Relaxed structures: Tl3NbO4

In Tl3NbO4, one Tl atom in 12 (3-fold site) was replaced by Cd, Hg or Pb. All runs used one cell of 32 atoms, in which the atoms and the lattice relaxed.

Tl3NbO4 (Imm2), relaxed in PBEsol:
{"group": "Imm2", "cell": {"a": 6.155, "b": 8.351, "c": 6.49}, "sites": [["Nb", "2b", 0, 0.5, 0.9454], ["O", "4c", 0.2431, 0, 0.293], ["O", "4d", 0, 0.3183, 0.1056], ["Tl", "2a", 0, 0, 0.9883], ["Tl", "4d", 0, 0.2283, 0.4615]]}

Tl3NbO4 (Imm2), relaxed in r2SCAN+rVV10:
{"group": "Imm2", "cell": {"a": 6.127, "b": 8.31, "c": 6.43}, "sites": [["Nb", "2b", 0, 0.5, 0.944], ["O", "4c", 0.2416, 0, 0.291], ["O", "4d", 0, 0.3173, 0.1057], ["Tl", "2a", 0, 0, 0.9833], ["Tl", "4d", 0, 0.2313, 0.4664]]}

Tl3NbO4 (Imm2), relaxed in HISS:
{"group": "Imm2", "cell": {"a": 6.164, "b": 8.407, "c": 6.713}, "sites": [["Nb", "2b", 0, 0.5, 0.9477], ["O", "4c", 0.2447, 0, 0.3019], ["O", "4d", 0, 0.3221, 0.1022], ["Tl", "2a", 0, 0, 0.0042], ["Tl", "4d", 0, 0.2334, 0.4468]]}

Tl3NbO4 (Imm2), relaxed in HSE06:
{"group": "Imm2", "cell": {"a": 6.206, "b": 8.516, "c": 6.847}, "sites": [["Nb", "2b", 0, 0.5, 0.9493], ["O", "4c", 0.2466, 0, 0.3039], ["O", "4d", 0, 0.3233, 0.1011], ["Tl", "2a", 0, 0, 0.0093], ["Tl", "4d", 0, 0.2326, 0.4426]]}

Cd substituting for Tl (3-fold site) in Tl3NbO4 (Imm2), 1 in 12, spin-polarized, relaxed in r2SCAN:
32
Lattice="6.1548 -0.0096 6.6386 6.1548 0.0096 -6.6386 6.1548 8.3689 -0.0116" pbc="T T T"
O 4.672 0.207 -4.641
O 7.638 0.207 -4.641
Cd 6.155 1.86 -3.978
Tl 12.31 6.446 -3.481
Tl 9.063 4.072 -3.348
O 9.304 6.785 -2.767
O 9.394 1.417 -2.497
O 10.73 4.229 -1.416
O 13.889 4.229 -1.416
O 4.573 4.25 -1.255
O 7.736 4.25 -1.255
Nb 12.31 4.195 -0.427
Tl 9.287 6.159 -0.393
Tl 15.333 6.159 -0.393
Nb 6.155 4.207 -0.266
Tl 3.037 2.259 -0.212
Tl 9.272 2.259 -0.212
Tl 6.155 8.216 -0.06
Tl 6.155 0.106 -0.047
O 12.31 2.644 0.582
O 12.31 5.688 0.64
O 6.155 2.668 0.745
O 6.155 5.696 0.822
O 4.64 0.001 1.954
O 7.67 0.001 1.954
Nb 3.082 0.004 2.971
Nb 9.228 0.004 2.971
Tl 12.31 6.409 2.953
Tl 6.155 1.929 3.101
Tl 9.402 4.062 3.291
O 9.16 6.776 3.872
O 9.07 1.408 4.141

Cd substituting for Tl (3-fold site) in Tl3NbO4 (Imm2), 1 in 12, spin-polarized, relaxed in PBEsol:
32
Lattice="6.1184 -0.0286 6.5678 6.1184 0.0286 -6.5678 6.1184 8.2983 -0.0355" pbc="T T T"
O 4.646 0.251 -4.598
O 7.59 0.251 -4.598
Cd 6.118 1.897 -3.96
Tl 12.237 6.452 -3.402
Tl 8.955 4.006 -3.341
O 9.253 6.709 -2.777
O 9.368 1.407 -2.447
O 10.659 4.2 -1.471
O 13.815 4.2 -1.471
O 4.546 4.209 -1.227
O 7.691 4.209 -1.227
Nb 12.237 4.167 -0.485
Tl 9.244 6.108 -0.41
Tl 15.23 6.108 -0.41
Tl 3.002 2.258 -0.176
Tl 9.235 2.258 -0.176
Nb 6.118 4.172 -0.229
Tl 6.118 0.127 -0.073
Tl 6.118 8.117 -0.096
O 12.237 2.618 0.527
O 12.237 5.658 0.581
O 6.118 2.637 0.782
O 6.118 5.666 0.85
O 10.734 8.282 1.874
O 13.739 8.282 1.874
Nb 3.068 -0.009 2.936
Nb 9.169 -0.009 2.936
Tl 12.237 6.346 2.894
Tl 6.118 1.872 3.121
Tl 9.4 3.977 3.227
O 9.102 6.681 3.79
O 8.987 1.378 4.121

Cd substituting for Tl (3-fold site) in Tl3NbO4 (Imm2), 1 in 12, spin-polarized, relaxed in r2SCAN+rVV10:
32
Lattice="6.1115 0.0011 6.442 6.1115 -0.0011 -6.442 6.1115 8.2774 0.0021" pbc="T T T"
O 4.655 0.168 -4.528
O 7.568 0.168 -4.528
Cd 6.111 1.807 -3.752
Tl 9.041 4.059 -3.319
Tl 12.223 6.365 -3.338
O 9.221 6.707 -2.623
O 9.334 1.441 -2.439
O 10.645 4.17 -1.389
O 13.801 4.17 -1.389
O 4.524 4.181 -1.266
O 7.699 4.181 -1.266
Nb 12.223 4.149 -0.405
Nb 6.111 4.15 -0.293
Tl 9.202 6.075 -0.27
Tl 15.244 6.075 -0.27
Tl 3.033 2.232 -0.155
Tl 9.19 2.232 -0.155
Tl 6.111 0.099 -0.132
O 12.223 2.613 0.625
O 12.223 5.66 0.637
O 6.111 2.624 0.735
O 6.111 5.654 0.774
O 10.73 8.265 1.855
O 13.716 8.265 1.855
Nb 3.065 0.008 2.871
Nb 9.158 0.008 2.871
Tl 12.223 6.342 2.947
Tl 6.112 1.911 3.073
Tl 9.293 4.06 3.123
O 9.113 6.708 3.819
O 9 1.442 4.003
Tl 12.223 8.174 6.322

Cd substituting for Tl (3-fold site) in Tl3NbO4 (Imm2), 1 in 12, spin-polarized, relaxed in HISS:
32
Lattice="6.1318 -0.0392 6.797 6.1318 0.0392 -6.797 6.1318 8.3737 -0.0491" pbc="T T T"
O 4.648 0.218 -4.727
O 7.615 0.218 -4.727
Cd 6.132 1.892 -4.201
Tl 12.264 6.441 -3.633
Tl 8.964 4.047 -3.371
O 9.289 6.883 -2.845
O 9.331 1.482 -2.626
O 10.694 4.241 -1.42
O 13.834 4.241 -1.42
O 4.568 4.237 -1.246
O 7.696 4.237 -1.246
Tl 9.267 6.183 -0.508
Tl 15.261 6.183 -0.508
Nb 12.264 4.201 -0.444
Tl 3.002 2.235 -0.317
Tl 9.261 2.235 -0.317
Nb 6.132 4.196 -0.258
Tl 6.132 8.124 -0.027
Tl 6.132 0.082 0.054
O 12.264 2.661 0.543
O 12.264 5.666 0.628
O 6.132 2.679 0.747
O 6.132 5.671 0.823
O 10.752 8.355 2.009
O 13.775 8.355 2.009
Tl 12.264 6.384 2.93
Nb 3.062 0.014 3.049
Nb 9.202 0.014 3.049
Tl 6.132 1.953 3.098
Tl 9.432 4.007 3.426
O 9.107 6.843 3.952
O 9.064 1.443 4.171

Cd substituting for Tl (3-fold site) in Tl3NbO4 (Imm2), 1 in 12, spin-polarized, relaxed in HSE06:
32
Lattice="6.1635 -0.0502 6.9432 6.1635 0.0502 -6.9432 6.1635 8.4962 -0.0632" pbc="T T T"
O 4.666 0.246 -4.824
O 7.661 0.246 -4.824
Cd 6.163 1.929 -4.342
Tl 12.327 6.541 -3.736
Tl 8.947 4.056 -3.417
O 9.366 7.027 -2.923
O 9.385 1.517 -2.704
O 10.76 4.291 -1.452
O 13.893 4.291 -1.452
O 4.605 4.276 -1.245
O 7.722 4.276 -1.245
Tl 9.332 6.26 -0.572
Tl 15.322 6.26 -0.572
Nb 12.327 4.267 -0.457
Tl 2.994 2.273 -0.356
Tl 9.333 2.273 -0.356
Nb 6.163 4.251 -0.237
Tl 6.163 8.205 0.002
Tl 6.163 0.119 0.096
O 12.327 2.727 0.547
O 12.327 5.753 0.599
O 6.163 2.737 0.787
O 6.163 5.746 0.832
O 10.792 8.466 2.054
O 13.862 8.466 2.054
Tl 12.327 6.494 2.928
Nb 3.07 0.023 3.122
Nb 9.257 0.023 3.122
Tl 6.163 1.976 3.164
Tl 9.544 4.005 3.527
O 9.125 6.977 4.02
O 9.105 1.467 4.239

Hg substituting for Tl (3-fold site) in Tl3NbO4 (Imm2), 1 in 12, spin-polarized, relaxed in r2SCAN:
32
Lattice="6.1751 -0.0077 6.5354 6.1751 0.0077 -6.5354 6.1751 8.4121 -0.01" pbc="T T T"
O 10.846 8.393 -4.633
O 13.854 8.393 -4.633
Hg 6.175 1.881 -3.644
Tl 12.35 6.48 -3.551
Tl 9.195 4.153 -3.34
O 9.356 1.628 -2.676
O 9.293 7.026 -2.484
O 4.588 4.134 -1.329
O 7.763 4.134 -1.329
O 10.778 4.151 -1.348
O 13.922 4.151 -1.348
Nb 12.35 4.212 -0.353
Tl 3.076 2.241 -0.307
Tl 9.275 2.241 -0.307
Nb 6.175 4.191 -0.348
Tl 9.275 6.127 -0.228
Tl 15.426 6.127 -0.228
Tl 6.175 0.062 -0.067
O 6.175 5.765 0.615
O 12.35 5.791 0.587
O 6.175 2.739 0.777
O 12.35 2.743 0.776
O 10.833 8.319 1.913
O 13.867 8.319 1.913
Nb 3.087 0.032 2.917
Nb 9.263 0.032 2.917
Tl 12.35 6.458 2.943
Tl 6.175 1.934 3.08
Tl 9.33 4.146 3.196
O 9.169 1.62 3.86
O 9.232 7.018 4.051
Tl 12.35 8.363 6.459

Hg substituting for Tl (3-fold site) in Tl3NbO4 (Imm2), 1 in 12, spin-polarized, relaxed in PBEsol:
32
Lattice="6.1614 0.0173 6.3571 6.1614 -0.0173 -6.3571 6.1614 8.3544 0.0223" pbc="T T T"
O 10.815 8.268 -4.523
O 13.83 8.268 -4.523
Tl 12.323 6.425 -3.432
Hg 6.161 1.773 -3.319
Tl 9.244 4.126 -3.288
O 9.331 1.628 -2.629
O 9.25 6.974 -2.361
O 4.572 4.091 -1.351
O 7.751 4.091 -1.351
O 10.761 4.051 -1.259
O 13.884 4.051 -1.259
Nb 6.161 4.171 -0.381
Tl 3.091 2.232 -0.266
Tl 9.231 2.232 -0.266
Nb 12.323 4.173 -0.255
Tl 6.161 0.106 -0.148
Tl 9.245 6.052 -0.139
Tl 15.401 6.052 -0.139
O 6.161 5.76 0.56
O 12.323 5.82 0.568
O 6.161 2.735 0.762
O 12.323 2.796 0.973
O 10.815 8.267 1.836
O 13.831 8.267 1.836
Nb 3.085 0.043 2.808
Nb 9.238 0.043 2.808
Tl 12.323 6.458 2.914
Tl 6.161 1.914 3.045
Tl 9.241 4.144 3.07
O 9.153 1.646 3.728
O 9.234 6.991 3.996
Tl 6.161 0.029 6.251

Hg substituting for Tl (3-fold site) in Tl3NbO4 (Imm2), 1 in 12, spin-polarized, relaxed in r2SCAN+rVV10:
32
Lattice="6.1256 0.0064 6.3466 6.1256 -0.0064 -6.3466 6.1256 8.3014 0.0083" pbc="T T T"
O 10.768 8.228 -4.525
O 13.734 8.228 -4.525
Tl 12.251 6.355 -3.429
Hg 6.126 1.835 -3.306
Tl 9.199 4.112 -3.304
O 9.252 1.606 -2.595
O 9.192 6.887 -2.4
O 4.533 4.073 -1.371
O 7.718 4.073 -1.371
O 10.689 4.042 -1.267
O 13.813 4.042 -1.267
Nb 6.126 4.146 -0.405
Nb 12.251 4.148 -0.266
Tl 6.126 0.071 -0.162
Tl 3.077 2.2 -0.237
Tl 9.174 2.2 -0.237
Tl 9.184 6.051 -0.142
Tl 15.319 6.051 -0.142
O 6.126 5.73 0.543
O 12.251 5.779 0.584
O 6.126 2.705 0.731
O 12.251 2.748 0.944
O 10.762 8.233 1.821
O 13.74 8.233 1.821
Nb 3.063 0.028 2.803
Nb 9.189 0.028 2.803
Tl 12.251 6.396 2.938
Tl 6.126 1.932 3.03
Tl 9.178 4.118 3.042
O 9.125 1.613 3.751
O 9.185 6.893 3.947
Tl 6.126 0.041 6.23

Hg substituting for Tl (3-fold site) in Tl3NbO4 (Imm2), 1 in 12, spin-polarized, relaxed in HISS:
32
Lattice="6.1577 -0.0248 6.6848 6.1577 0.0248 -6.6848 6.1577 8.4278 -0.0323" pbc="T T T"
O 4.656 0.023 -4.677
O 7.659 0.023 -4.677
Hg 6.158 1.902 -3.93
Tl 12.315 6.498 -3.669
Tl 9.102 4.134 -3.346
O 9.328 1.611 -2.732
O 9.285 7.062 -2.593
O 10.747 4.185 -1.382
O 13.884 4.185 -1.382
O 4.589 4.143 -1.287
O 7.726 4.143 -1.287
Tl 3.039 2.237 -0.376
Tl 9.276 2.237 -0.376
Nb 12.315 4.238 -0.407
Nb 6.158 4.2 -0.306
Tl 9.274 6.164 -0.347
Tl 15.357 6.164 -0.347
Tl 6.158 0.067 0.03
Tl 6.158 8.275 -0.039
O 12.315 5.787 0.548
O 12.315 2.787 0.702
O 6.158 5.759 0.651
O 6.158 2.77 0.812
O 10.796 8.334 1.988
O 13.835 8.334 1.988
Tl 12.315 6.438 2.899
Nb 3.076 0.026 3
Nb 9.239 0.026 3
Tl 6.158 1.947 3.101
Tl 9.371 4.109 3.339
O 9.145 1.586 3.953
O 9.188 7.037 4.091

Hg substituting for Tl (3-fold site) in Tl3NbO4 (Imm2), 1 in 12, spin-polarized, relaxed in HSE06:
32
Lattice="6.1912 -0.047 6.8424 6.1912 0.047 -6.8424 6.1912 8.5412 -0.061" pbc="T T T"
O 4.67 0.077 -4.771
O 7.713 0.077 -4.771
Hg 6.191 1.963 -4.117
Tl 12.382 6.62 -3.765
Tl 9.096 4.143 -3.397
O 9.401 1.618 -2.772
O 9.348 7.166 -2.722
O 10.814 4.272 -1.441
O 13.951 4.272 -1.441
O 4.627 4.213 -1.287
O 7.756 4.213 -1.287
Nb 12.382 4.299 -0.45
Tl 3.031 2.283 -0.396
Tl 9.351 2.283 -0.396
Tl 9.339 6.25 -0.444
Tl 15.426 6.25 -0.444
Nb 6.191 4.25 -0.286
Tl 6.191 8.34 -0.017
Tl 6.191 0.088 0.076
O 12.382 5.83 0.545
O 12.382 2.802 0.616
O 6.191 5.8 0.7
O 6.191 2.79 0.811
O 10.844 8.452 2.024
O 13.921 8.452 2.024
Tl 12.382 6.53 2.91
Nb 3.094 0.023 3.085
Nb 9.289 0.023 3.085
Tl 6.191 1.97 3.142
Tl 9.478 4.096 3.445
O 9.173 1.571 4.071
O 9.226 7.119 4.121

Pb substituting for Tl (3-fold site) in Tl3NbO4 (Imm2), 1 in 12, relaxed in r2SCAN:
32
Lattice="6.165 0.0116 6.6174 6.165 -0.0116 -6.6174 6.165 8.3548 0.0152" pbc="T T T"
O 4.707 0.25 -4.619
O 7.623 0.25 -4.619
Pb 6.165 1.818 -3.783
Tl 12.33 6.27 -3.479
Tl 9.242 4.123 -3.372
O 9.344 6.715 -2.776
O 9.327 1.356 -2.465
O 4.603 4.208 -1.35
O 7.727 4.208 -1.35
O 10.779 4.213 -1.33
O 13.881 4.213 -1.33
Tl 9.27 6.149 -0.352
Tl 15.39 6.149 -0.352
Nb 6.165 4.208 -0.334
Nb 12.33 4.209 -0.312
Tl 3.113 2.252 -0.175
Tl 9.217 2.252 -0.175
Tl 6.165 0.053 -0.062
O 6.165 2.684 0.695
O 6.165 5.732 0.722
O 12.33 5.743 0.688
O 12.33 2.688 0.777
O 4.622 0.037 1.932
O 7.708 0.037 1.932
Tl 12.33 6.421 3.049
Nb 9.242 8.35 2.97
Nb 15.418 8.35 2.97
Tl 6.165 1.961 3.079
Tl 9.253 4.135 3.246
O 9.151 6.727 3.841
O 9.168 1.367 4.152
Tl 12.33 8.2 6.479

Pb substituting for Tl (3-fold site) in Tl3NbO4 (Imm2), 1 in 12, relaxed in PBEsol:
32
Lattice="6.1265 0.002 6.5175 6.1265 -0.002 -6.5175 6.1265 8.2964 0.0029" pbc="T T T"
O 4.684 0.26 -4.547
O 7.569 0.26 -4.547
Pb 6.126 1.832 -3.681
Tl 9.182 4.077 -3.358
Tl 12.253 6.271 -3.393
O 9.267 6.641 -2.762
O 9.291 1.336 -2.395
O 4.571 4.188 -1.354
O 7.682 4.188 -1.354
O 10.704 4.181 -1.343
O 13.801 4.181 -1.343
Nb 6.126 4.18 -0.334
Nb 12.253 4.187 -0.326
Tl 9.212 6.1 -0.348
Tl 15.294 6.1 -0.348
Tl 6.126 0.047 -0.111
Tl 3.099 2.257 -0.132
Tl 9.154 2.257 -0.132
O 6.126 2.643 0.674
O 6.126 5.694 0.734
O 12.253 5.729 0.663
O 12.253 2.678 0.771
O 4.597 0.046 1.868
O 7.656 0.046 1.868
Nb 9.192 8.281 2.91
Nb 15.314 8.281 2.91
Tl 6.126 1.925 3.044
Tl 12.253 6.39 3.013
Tl 9.198 4.079 3.159
O 9.112 6.643 3.755
O 9.088 1.338 4.123
Tl 12.253 8.137 6.368

Pb substituting for Tl (3-fold site) in Tl3NbO4 (Imm2), 1 in 12, relaxed in r2SCAN+rVV10:
32
Lattice="6.1101 0.0054 6.4736 6.1101 -0.0054 -6.4736 6.1101 8.2496 0.0072" pbc="T T T"
O 4.682 0.232 -4.511
O 7.538 0.232 -4.511
Pb 6.11 1.813 -3.627
Tl 9.158 4.076 -3.363
Tl 12.22 6.215 -3.378
O 9.226 6.623 -2.688
O 9.277 1.381 -2.422
O 4.552 4.134 -1.357
O 7.669 4.134 -1.357
O 10.67 4.145 -1.336
O 13.77 4.145 -1.336
Nb 6.11 4.149 -0.343
Nb 12.22 4.157 -0.325
Tl 9.18 6.074 -0.281
Tl 15.26 6.074 -0.281
Tl 6.11 0.045 -0.135
Tl 3.086 2.217 -0.13
Tl 9.135 2.217 -0.13
O 6.11 2.631 0.693
O 6.11 5.683 0.697
O 12.22 5.707 0.653
O 12.22 2.649 0.781
O 4.594 0.018 1.841
O 7.626 0.018 1.841
Nb 9.176 8.239 2.89
Nb 15.264 8.239 2.89
Tl 12.22 6.323 3.016
Tl 6.11 1.941 3.059
Tl 9.172 4.081 3.111
O 9.104 6.629 3.786
O 9.053 1.386 4.052
Tl 12.22 8.14 6.291
